Relaxed structures: Fm-3m LiI(110) on F-43m ScNiBi(110)

1 cell of LiI(110) on 1 of ScNiBi(110), with [1-10] along [1-10]; the film is strained by +3.8% and +3.8% in the plane and −1.8% along its normal. The learned potential PET-MAD placed the film on the substrate, for up to three pairs of terminations. DFT then relaxed up to 6 Å on each side of the interface, with the rest of the substrate held and the rest of the film rigid, and the same atoms of each slab alone.

The interface (11 Bi, 9 I, 9 Li, 11 Ni and 11 Sc atoms), relaxed in r2SCAN+rVV10:
51
Lattice="4.3807 0 0 0 6.1952 0 0 0 53.76" pbc="T T F"
Bi 0.001 3.163 6.54
Sc 4.378 0.108 6.846
Ni 2.191 1.647 6.917
Sc 2.192 3.093 8.864
Ni 0 4.637 8.907
Bi 2.188 6.178 8.944
Sc 0 0.001 11.11
Ni 2.192 1.552 11.115
Bi 0 3.099 11.097
Bi 2.19 0 13.281
Sc 2.19 3.098 13.281
Ni 0 4.646 13.281
Sc 0 0 15.471
Ni 2.19 1.549 15.471
Bi 0 3.098 15.471
Bi 2.19 0 17.662
Sc 2.19 3.098 17.662
Ni 0 4.646 17.662
Sc 0 0 19.852
Ni 2.19 1.549 19.852
Bi 0 3.098 19.852
Bi 2.19 0 22.042
Sc 2.19 3.098 22.042
Ni 0 4.646 22.042
Sc 0.002 0.006 24.218
Ni 2.192 1.543 24.228
Bi 0.002 3.1 24.232
Sc 2.194 3.061 26.446
Ni 0.003 4.661 26.415
Bi 2.194 6.161 26.382
Sc 0.006 0.013 28.524
Ni 2.196 1.534 28.501
Bi 0.005 3.144 28.669
Li 2.198 3.338 30.633
I 2.201 0.126 30.769
I 0.031 3.215 32.838
Li 0.038 0.29 32.968
I 2.231 0.112 34.891
Li 2.232 3.24 34.873
Li 0.046 0.117 36.982
I 0.046 3.214 36.982
I 2.237 0.117 39.054
Li 2.237 3.214 39.054
Li 0.046 0.117 41.127
I 0.046 3.214 41.127
Li 2.235 3.229 43.08
I 2.233 0.116 43.164
I 0.05 3.214 45.202
Li 0.058 0.13 45.483
Li 2.24 3.231 46.892
I 2.246 0.115 47.319

The strained slab of Fm-3m LiI(110) alone (9 I and 9 Li atoms), relaxed in r2SCAN+rVV10:
18
Lattice="4.3807 0 0 0 6.1952 0 0 0 30.24" pbc="T T F"
I 2.309 0.083 6.843
Li 2.271 3.572 7.35
Li 0.134 0.163 8.658
I 0.085 3.172 8.972
I 2.247 0.089 11.025
Li 2.283 3.366 11.134
Li 0.07 0.091 13.059
I 0.07 3.189 13.059
I 2.26 0.091 15.132
Li 2.26 3.189 15.132
Li 0.07 0.091 17.204
I 0.07 3.189 17.204
I 2.257 0.09 19.241
Li 2.259 3.203 19.158
I 0.074 3.188 21.28
Li 0.082 0.105 21.561
Li 2.264 3.205 22.969
I 2.27 0.089 23.397
